Relaxed structures from a DFT study of the aqueous cleavage of the Si-Ge bond of SiH(GeH3)2-GeH3 (a cluster model of SiGe) by OH⁻; 3 further explicit waters

They can include metastable forms and fragments. Learned potentials proposed many of the starting structures.

The reactants' complex (3 Ge, 17 H, 4 O and 1 Si atoms, charge -1, singlet), relaxed in B3LYP-D4 in a continuum of water:
25
pbc="F F F"
Ge -2.048 0.66 3.079
Si -0.849 0.192 1.063
Ge -1.887 1.39 -0.725
Ge -0.917 -2.163 0.666
O 0.845 -0.827 -2.946
O 1.781 2.523 -1.148
O 2.684 0.077 -1.318
O 2.844 -1.668 0.612
H -2.038 2.17 3.401
H -1.44 -0.091 4.284
H -3.519 0.215 2.935
H 0.558 0.643 1.221
H -3.315 0.853 -0.957
H -1.107 1.261 -2.051
H -1.991 2.894 -0.39
H -0.331 -2.935 1.868
H -2.383 -2.61 0.483
H -0.129 -2.567 -0.595
H 0.046 -0.339 -2.699
H 0.953 2.509 -1.649
H 2.139 1.573 -1.217
H 1.562 -0.476 -2.317
H 3.519 0.09 -1.808
H 2.784 -0.994 -0.15
H 2.241 -2.381 0.357

The products' complex (3 Ge, 17 H, 4 O and 1 Si atoms, charge -1, singlet), relaxed in B3LYP-D4 in a continuum of water:
25
pbc="F F F"
Ge -1.386 1.791 2.247
Si -1.413 1.459 -0.136
Ge 0.594 2.479 -0.997
Ge 2.437 -0.956 0.423
O -1.205 -2.041 1.136
O -1.583 -0.085 -0.549
O -0.237 -3.501 -1.077
O -0.468 -1.166 -2.642
H -0.194 1.085 2.936
H -2.666 1.258 2.941
H -1.281 3.292 2.621
H -2.527 2.332 -0.64
H 1.855 2.169 -0.156
H 0.917 2.025 -2.444
H 0.476 4.025 -1.04
H 1.985 -0.746 -1.03
H 1.379 -0.398 1.386
H 2.634 -2.46 0.689
H -0.446 -1.787 1.682
H -0.548 -3.091 -0.239
H 3.771 -0.222 0.653
H -0.263 -2.749 -1.711
H -0.892 -0.697 -1.851
H -1.351 -1.251 0.52
H 0.41 -0.766 -2.722

An intermediate (3 Ge, 17 H, 4 O and 1 Si atoms, charge -1, singlet), relaxed in B3LYP-D4 in a continuum of water:
25
pbc="F F F"
Ge 2.002 1.631 -0.83
Si 0.442 -0.111 -1.318
Ge 1.541 -2.238 -1.362
Ge -2.223 -2.954 0.081
O -2.218 2.343 0.053
O 0.109 0.736 2.395
O -0.733 -0.069 -0.124
O -0.281 3.405 1.846
H 1.322 3.015 -0.773
H 2.696 1.382 0.525
H 3.091 1.679 -1.923
H -0.179 0.145 -2.649
H 1.968 -2.651 0.062
H 0.653 -3.359 -1.941
H 2.816 -2.151 -2.232
H -2.627 -3.694 -1.274
H -1.381 -4.176 0.67
H -3.573 -3.31 0.858
H -1.796 1.465 -0.044
H -0.182 0.382 1.523
H 1.045 0.492 2.46
H -1.607 2.818 0.656
H -1.273 -0.932 -0.019
H -0.06 2.474 2.095
H 0.446 3.679 1.265

An intermediate (3 Ge, 17 H, 4 O and 1 Si atoms, charge -1, singlet), relaxed in B3LYP-D4 in a continuum of water:
25
pbc="F F F"
Ge -3.055 -1.252 1.207
Si -1.116 0.046 -0.136
Ge -1.533 1.892 1.327
Ge 0.38 -1.637 0.669
O 3.973 0.259 -1.596
O 2.351 1.77 0.155
O 0.164 0.836 -1.164
O 1.631 -0.776 -2.795
H -4.507 -0.712 0.896
H -3.136 -1.357 2.781
H -3.255 -2.775 0.831
H -2.035 -0.184 -1.289
H -0.741 3.187 0.993
H -1.158 1.513 2.781
H -3.03 2.292 1.36
H 0.01 -3.028 0.096
H 1.886 -1.426 0.364
H 0.248 -1.758 2.207
H 3.509 0.809 -0.926
H 1.526 1.448 -0.296
H 2.316 1.373 1.039
H 3.231 -0.176 -2.072
H -0.179 1.555 -1.72
H 1.464 -1.684 -2.5
H 1.054 -0.214 -2.213
